TlInAl2Po4 (I422)

This crystal was derived from TlAlPo2 (I4/mcm; itself a constructed crystal) by replacing 50% of the Tl by In in an ordered pattern.

How was it computed?
The geometry is from PBEsol (VASP, 450 eV cutoff) under symmetry constraints. Values from the hybrid HSE06 (VASP), the machine-learned potential PET-MAD-S 1.6 and r2SCAN (VASP) follow a separate relaxation.

Computing times, on virtual CPUs of a shared Intel Xeon server
Method | k-points | One run
PBEsol (VASP) | 5×5×5 | 2.7 min on 1 CPU
r2SCAN (VASP) | 5×5×5 | 2.5 min on 4 CPUs
rMS-RPBEl (VASP) | 5×5×5 | 2.3 min on 4 CPUs
r2SCAN0 (VASP) | 3×3×3 | 6.3 min on 16 CPUs
HSE06 (VASP) | 3×3×3 | 6.1 min on 16 CPUs
PET-MAD-S 1.6 | n/a | under 1 s on 1 CPU
One run is the wall time to compute the 8-atom cell from scratch, at fixed geometry with those k-points, plus any analysis of its bands, orbitals and charges, which differs between methods. Semilocal runs correct the energies, forces and stresses of HSE06 (VASP) for a coarse k-mesh, and a single run's time leaves them out.

Spin-orbit coupling is left out of the properties listed below, though the crystal holds Tl. Spin-orbit coupling splits the 6p bands of Po by 2 eV or more, so the gaps, masses and densities of states of a method without it are rough. The HSE06 k-mesh is coarse, which can put its gap about 0.1 eV off.

Where are the atoms?
The crystal is tetragonal (I422). Its primitive cell in extended XYZ format, in Å:
8
Lattice="4.2587 -4.2587 3.4329 -4.2587 4.2587 3.4329 -4.2587 -4.2587 -3.4329" pbc="T T T"
Al -4.259 0 1.716
Al 0 -4.259 1.716
In 0 0 5.149
Tl 0 0 1.716
Po -5.781 -1.522 0
Po 1.522 -2.736 3.433
Po -2.736 -1.522 3.433
Po -1.522 -2.736 0

Al has 4 Po at 2.75 Å.

What does the calculation predict?
Property | Method and value
Band gap (eV) | PBEsol gives 0.00, HSE06 gives 0.26, r2SCAN gives 0.22
Formation energy (eV/atom) | PBEsol gives −0.197, HSE06 gives −0.352, PET-MAD-S 1.6 gives −0.310, r2SCAN gives −0.322
Volume per atom (Å³) | PBEsol gives 31.13, HSE06 gives 33.23, PET-MAD-S 1.6 gives 34.53, r2SCAN gives 33.63
Bulk modulus (GPa) | PBEsol gives 27
Shear modulus (GPa) | PBEsol gives 16
Debye temperature from elasticity (K) | PBEsol gives 149

It has no band gap in PBEsol.

What is known of its stability?
At 0 K, PBEsol finds a vibration that is very soft or unstable.